Relaxed structures from a DFT study of these cases:
- the reaction Hf* + 4 F* + CH3OH(g) → Hf vacancy + HfF3(OCH3)(g) + HF(g) at a top Hf atom (originally bonded to 5 F and 1 O) on amorphous HfO2 with 6.7 F per nm²
- the reaction Hf* + F* + Si(CH3)3(OCH3)(g) → Hf(OCH3)* + SiF(CH3)3(g) at a top Hf atom (originally bonded to 5 F and 1 O) on amorphous HfO2 with 6.7 F per nm²
- the reaction Hf* + 4 F* + Si(CH3)3(OCH3)(g) → Hf vacancy + HfF3(OCH3)(g) + SiF(CH3)3(g) at a top Hf atom (originally bonded to 5 F and 1 O) on amorphous HfO2 with 6.7 F per nm²
- a top Hf atom (originally bonded to 5 F and 1 O) carrying 1 OCH3 (the surface has 1 F fewer) on amorphous HfO2 with 6.7 F per nm²
- the reaction Hf* + F* + CH3OH(g) → Hf(OCH3)* + HF(g) at a top Hf atom (originally bonded to 5 F and 1 O) on amorphous HfO2 with 6.7 F per nm²
- the reaction Hf(OCH3)* + 3 F* → Hf vacancy + HfF3(OCH3)(g) at a top Hf atom (originally bonded to 5 F and 1 O) on amorphous HfO2 with 6.7 F per nm²
- the reaction Hf* + 4 F* → Hf vacancy + HfF4(g) at a top Hf atom (originally bonded to 5 F and 1 O) on amorphous HfO2 with 6.7 F per nm²

They can include metastable forms and reference structures, such as a clean host or a free molecule. Learned potentials proposed many of the starting structures, and made any amorphous part.

A slab (CF7H9Hf28O56), relaxed in r2SCAN+rVV10 with the first 49 atoms held:
101
Lattice="11.0452 0 0 -0.3012 10.8186 0 0 0 32.5" pbc="T T F"
H 3.936 6.808 6
O 4.147 7.473 6.655
H 0.503 1.544 7.021
H 2.618 3.776 7.005
O 1.034 0.885 7.479
O 1.971 3.436 7.627
H 6.892 8.544 7.691
O 1.544 9.102 7.869
O 9.528 8.735 8.066
Hf 3.057 7.979 8.209
H 4.377 10.627 8.22
O 2.018 6.307 8.3
O 4.565 9.685 8.312
O 6.901 8.257 8.61
Hf -0.088 9.996 8.559
O 10.165 4.413 8.75
Hf 2.333 1.742 8.914
O 4.261 1.958 8.916
Hf 1.026 4.792 8.981
H 6.879 6.044 8.958
O 9.872 0.572 9.287
O 6.962 5.309 9.578
O 7.571 2.533 9.751
Hf 8.725 8.243 9.782
O 1.72 0.124 9.932
Hf 5.617 9.168 10.042
O 1.548 3.061 10.13
Hf 8.717 4.309 10.109
O 3.958 7.954 10.117
Hf 5.618 2.347 10.356
O 9.403 6.454 10.389
O 10.53 9.066 10.431
O 5.564 0.263 10.567
Hf 8.797 1.012 10.78
O 7.66 9.826 10.836
O 0.983 5.385 10.872
O 5.046 4.194 10.951
O 6.887 7.56 10.973
O 9.74 2.813 11.216
Hf 6.206 5.764 11.69
O 1.466 8.172 11.661
Hf 0.733 10.249 11.7
Hf -0.152 6.857 11.828
Hf 0.517 3.438 11.92
O 7.726 4.499 11.956
O 4.279 2.079 12.061
O 6.846 1.814 12.203
Hf 3.387 7.977 12.179
O 5.192 9.052 12.168
O 9.943 0.185 12.27
O 0.975 1.495 12.354
O 4.18 6.144 12.359
O 10.299 5.041 12.608
O 2.768 10.196 12.581
Hf 5.159 0.322 12.651
Hf 7.389 8.704 12.745
Hf 4.037 3.963 12.812
O 9.401 8.118 12.821
O 2.051 4.098 13.187
O 6.85 6.839 13.392
O 6.703 10.458 13.517
Hf 7.39 3.177 13.609
O 5.777 4.393 13.656
O 0.411 9.892 13.73
O 0.39 6.86 13.936
Hf 10.733 1.059 13.999
O -0.046 3.14 14.243
O 2.981 8.094 14.23
O 8.797 1.775 14.344
O 3.794 2.731 14.54
O 4.443 0.118 14.553
Hf 10.305 5.134 14.593
O 8.317 4.736 14.741
Hf 2.226 10.101 14.749
Hf 10.132 8.606 14.775
O 7.861 8.666 14.924
O 1.532 1.174 15.031
O 6.408 1.908 14.992
Hf 1.911 3.296 15.124
Hf 7.79 0.222 15.188
Hf 7.495 6.595 15.243
O 3.33 5.173 15.377
Hf 1.935 6.832 15.408
O 9.517 10.51 15.361
O 9.483 6.817 15.63
O 0.853 5.009 15.838
F 5.501 7.143 15.814
Hf 4.63 1.618 15.911
O 0.968 8.611 15.867
F 3.361 0.018 16.651
F 6.451 0.142 16.734
F 5.196 3.498 16.817
Hf 4.643 5.51 16.8
F 2.852 2.644 16.868
F 6.788 5.525 16.89
O 3.125 7.006 17.116
H 4.061 8.611 18.034
H 2.291 8.604 18.123
C 3.181 7.977 18.168
F 4.421 5.322 18.686
H 3.237 7.459 19.125

A slab (CF7H9Hf28O56), relaxed in r2SCAN+rVV10 with the first 49 atoms held:
101
Lattice="11.0452 0 0 -0.3012 10.8186 0 0 0 32.5" pbc="T T F"
H 3.936 6.808 6
O 4.147 7.473 6.655
H 0.503 1.544 7.021
H 2.618 3.776 7.005
O 1.034 0.885 7.479
O 1.971 3.436 7.627
H 6.892 8.544 7.691
O 1.544 9.102 7.869
O 9.528 8.735 8.066
Hf 3.057 7.979 8.209
H 4.377 10.627 8.22
O 2.018 6.307 8.3
O 4.565 9.685 8.312
O 6.901 8.257 8.61
Hf -0.088 9.996 8.559
O 10.165 4.413 8.75
Hf 2.333 1.742 8.914
O 4.261 1.958 8.916
Hf 1.026 4.792 8.981
H 6.879 6.044 8.958
O 9.872 0.572 9.287
O 6.962 5.309 9.578
O 7.571 2.533 9.751
Hf 8.725 8.243 9.782
O 1.72 0.124 9.932
Hf 5.617 9.168 10.042
O 1.548 3.061 10.13
Hf 8.717 4.309 10.109
O 3.958 7.954 10.117
Hf 5.618 2.347 10.356
O 9.403 6.454 10.389
O 10.53 9.066 10.431
O 5.564 0.263 10.567
Hf 8.797 1.012 10.78
O 7.66 9.826 10.836
O 0.983 5.385 10.872
O 5.046 4.194 10.951
O 6.887 7.56 10.973
O 9.74 2.813 11.216
Hf 6.206 5.764 11.69
O 1.466 8.172 11.661
Hf 0.733 10.249 11.7
Hf -0.152 6.857 11.828
Hf 0.517 3.438 11.92
O 7.726 4.499 11.956
O 4.279 2.079 12.061
O 6.846 1.814 12.203
Hf 3.387 7.977 12.179
O 5.192 9.052 12.168
O 9.944 0.186 12.271
O 0.974 1.497 12.355
O 4.177 6.143 12.358
Hf 5.157 0.32 12.649
O 10.297 5.041 12.612
O 2.768 10.195 12.584
Hf 7.387 8.702 12.746
Hf 4.037 3.963 12.814
O 9.406 8.115 12.827
O 2.049 4.093 13.187
O 6.851 6.839 13.384
O 6.701 10.46 13.514
Hf 7.391 3.177 13.605
O 5.779 4.391 13.653
O 0.412 9.893 13.733
O 0.407 6.851 13.935
Hf 10.737 1.062 14.002
O 2.976 8.088 14.234
O 8.8 1.776 14.344
O -0.043 3.144 14.257
O 3.798 2.726 14.539
O 4.448 0.112 14.554
Hf 10.303 5.131 14.597
O 8.316 4.73 14.763
Hf 10.127 8.613 14.777
Hf 2.224 10.105 14.759
O 7.859 8.677 14.925
O 1.537 1.176 15.031
O 6.412 1.912 14.995
Hf 1.921 3.308 15.13
Hf 7.79 0.219 15.185
Hf 7.491 6.6 15.25
O 3.312 5.16 15.371
Hf 1.919 6.845 15.402
O 9.519 10.515 15.364
O 9.489 6.82 15.63
F 5.461 7.091 15.724
Hf 4.63 1.607 15.909
O 0.846 5.022 15.852
O 0.962 8.608 15.865
F 3.357 0.02 16.645
F 6.458 0.161 16.738
F 5.212 3.505 16.808
Hf 4.646 5.499 16.791
F 2.868 2.643 16.869
O 6.791 5.624 16.985
F 3.175 7.045 17.061
H 7.752 3.796 17.205
C 7.569 4.711 17.771
H 8.52 5.181 18.028
F 4.292 5.287 18.647
H 7.025 4.472 18.686

A slab (CF7H9Hf28O56), relaxed in r2SCAN+rVV10 with the first 49 atoms held:
101
Lattice="11.0452 0 0 -0.3012 10.8186 0 0 0 32.5" pbc="T T F"
H 3.936 6.808 6
O 4.147 7.473 6.655
H 0.503 1.544 7.021
H 2.618 3.776 7.005
O 1.034 0.885 7.479
O 1.971 3.436 7.627
H 6.892 8.544 7.691
O 1.544 9.102 7.869
O 9.528 8.735 8.066
Hf 3.057 7.979 8.209
H 4.377 10.627 8.22
O 2.018 6.307 8.3
O 4.565 9.685 8.312
O 6.901 8.257 8.61
Hf -0.088 9.996 8.559
O 10.165 4.413 8.75
Hf 2.333 1.742 8.914
O 4.261 1.958 8.916
Hf 1.026 4.792 8.981
H 6.879 6.044 8.958
O 9.872 0.572 9.287
O 6.962 5.309 9.578
O 7.571 2.533 9.751
Hf 8.725 8.243 9.782
O 1.72 0.124 9.932
Hf 5.617 9.168 10.042
O 1.548 3.061 10.13
Hf 8.717 4.309 10.109
O 3.958 7.954 10.117
Hf 5.618 2.347 10.356
O 9.403 6.454 10.389
O 10.53 9.066 10.431
O 5.564 0.263 10.567
Hf 8.797 1.012 10.78
O 7.66 9.826 10.836
O 0.983 5.385 10.872
O 5.046 4.194 10.951
O 6.887 7.56 10.973
O 9.74 2.813 11.216
Hf 6.206 5.764 11.69
O 1.466 8.172 11.661
Hf 0.733 10.249 11.7
Hf -0.152 6.857 11.828
Hf 0.517 3.438 11.92
O 7.726 4.499 11.956
O 4.279 2.079 12.061
O 6.846 1.814 12.203
Hf 3.387 7.977 12.179
O 5.192 9.052 12.168
O 9.933 0.184 12.276
O 0.971 1.489 12.352
O 4.174 6.143 12.352
O 10.306 5.04 12.602
O 2.757 10.188 12.591
Hf 5.168 0.333 12.658
Hf 4.037 3.965 12.817
O 9.395 8.102 12.825
Hf 7.386 8.705 12.756
O 2.05 4.098 13.183
O 6.8 6.857 13.417
O 6.701 10.458 13.536
Hf 7.384 3.187 13.603
O 5.779 4.408 13.642
O 0.394 9.88 13.73
O 0.402 6.853 13.938
Hf 10.731 1.052 13.999
O -0.042 3.133 14.243
O 3.008 8.073 14.25
O 8.795 1.782 14.351
O 3.797 2.728 14.548
O 4.444 0.09 14.557
Hf 10.314 5.127 14.586
O 8.35 4.722 14.687
Hf 10.112 8.599 14.78
Hf 2.21 10.096 14.752
O 6.372 1.917 14.934
O 7.869 8.657 14.921
O 1.534 1.157 15.019
Hf 1.913 3.29 15.122
Hf 7.787 0.265 15.195
Hf 7.479 6.562 15.248
O 3.358 5.168 15.366
Hf 1.928 6.825 15.404
O 9.505 10.515 15.364
O 9.472 6.8 15.633
H 5.234 9.078 15.635
O 0.868 5.009 15.836
Hf 4.623 1.599 15.923
O 0.973 8.599 15.857
O 5.684 7.165 16.285
F 6.724 5.129 16.591
C 5.358 8.53 16.568
F 3.361 0.006 16.653
F 6.462 0.362 16.794
Hf 4.656 5.412 16.836
F 2.79 2.624 16.863
F 5.123 3.368 16.961
F 3.078 6.914 17.129
H 4.436 8.592 17.14
H 6.161 8.961 17.162
F 4.347 5.294 18.702

A slab (CF7H9Hf28O56), relaxed in r2SCAN+rVV10 with the first 49 atoms held:
101
Lattice="11.0452 0 0 -0.3012 10.8186 0 0 0 32.5" pbc="T T F"
H 3.936 6.808 6
O 4.147 7.473 6.655
H 0.503 1.544 7.021
H 2.618 3.776 7.005
O 1.034 0.885 7.479
O 1.971 3.436 7.627
H 6.892 8.544 7.691
O 1.544 9.102 7.869
O 9.528 8.735 8.066
Hf 3.057 7.979 8.209
H 4.377 10.627 8.22
O 2.018 6.307 8.3
O 4.565 9.685 8.312
O 6.901 8.257 8.61
Hf -0.088 9.996 8.559
O 10.165 4.413 8.75
Hf 2.333 1.742 8.914
O 4.261 1.958 8.916
Hf 1.026 4.792 8.981
H 6.879 6.044 8.958
O 9.872 0.572 9.287
O 6.962 5.309 9.578
O 7.571 2.533 9.751
Hf 8.725 8.243 9.782
O 1.72 0.124 9.932
Hf 5.617 9.168 10.042
O 1.548 3.061 10.13
Hf 8.717 4.309 10.109
O 3.958 7.954 10.117
Hf 5.618 2.347 10.356
O 9.403 6.454 10.389
O 10.53 9.066 10.431
O 5.564 0.263 10.567
Hf 8.797 1.012 10.78
O 7.66 9.826 10.836
O 0.983 5.385 10.872
O 5.046 4.194 10.951
O 6.887 7.56 10.973
O 9.74 2.813 11.216
Hf 6.206 5.764 11.69
O 1.466 8.172 11.661
Hf 0.733 10.249 11.7
Hf -0.152 6.857 11.828
Hf 0.517 3.438 11.92
O 7.726 4.499 11.956
O 4.279 2.079 12.061
O 6.846 1.814 12.203
Hf 3.387 7.977 12.179
O 5.192 9.052 12.168
O 9.944 0.188 12.271
O 0.975 1.497 12.356
O 4.181 6.144 12.36
O 10.298 5.041 12.611
O 2.766 10.195 12.583
Hf 5.162 0.323 12.652
Hf 7.39 8.702 12.744
Hf 4.037 3.961 12.814
O 9.404 8.118 12.823
O 2.05 4.099 13.19
O 6.855 6.837 13.391
O 6.707 10.458 13.511
Hf 7.39 3.178 13.608
O 5.776 4.394 13.656
O 0.41 9.895 13.732
O 0.399 6.853 13.934
Hf 10.736 1.062 14.002
O 2.975 8.088 14.23
O 8.8 1.778 14.345
O -0.042 3.144 14.255
O 3.794 2.726 14.539
O 4.445 0.105 14.553
Hf 10.298 5.131 14.597
O 8.312 4.735 14.75
Hf 10.126 8.61 14.776
Hf 2.223 10.105 14.758
O 7.855 8.668 14.925
O 1.535 1.176 15.036
O 6.402 1.896 14.967
Hf 1.918 3.307 15.131
Hf 7.788 0.223 15.184
Hf 7.484 6.597 15.248
O 3.31 5.162 15.389
Hf 1.92 6.844 15.398
O 9.515 10.512 15.361
O 9.479 6.82 15.625
F 5.487 7.118 15.793
Hf 4.633 1.606 15.907
O 0.844 5.023 15.851
O 0.957 8.607 15.863
F 3.356 0.023 16.648
F 6.452 0.168 16.735
F 5.242 3.485 16.789
Hf 4.649 5.471 16.805
F 2.87 2.65 16.874
F 6.797 5.54 16.916
F 3.165 7.075 17.039
O 4.231 5.314 18.649
H 2.724 6.447 19.476
C 3.338 5.571 19.701
H 2.687 4.707 19.857
H 3.9 5.758 20.619
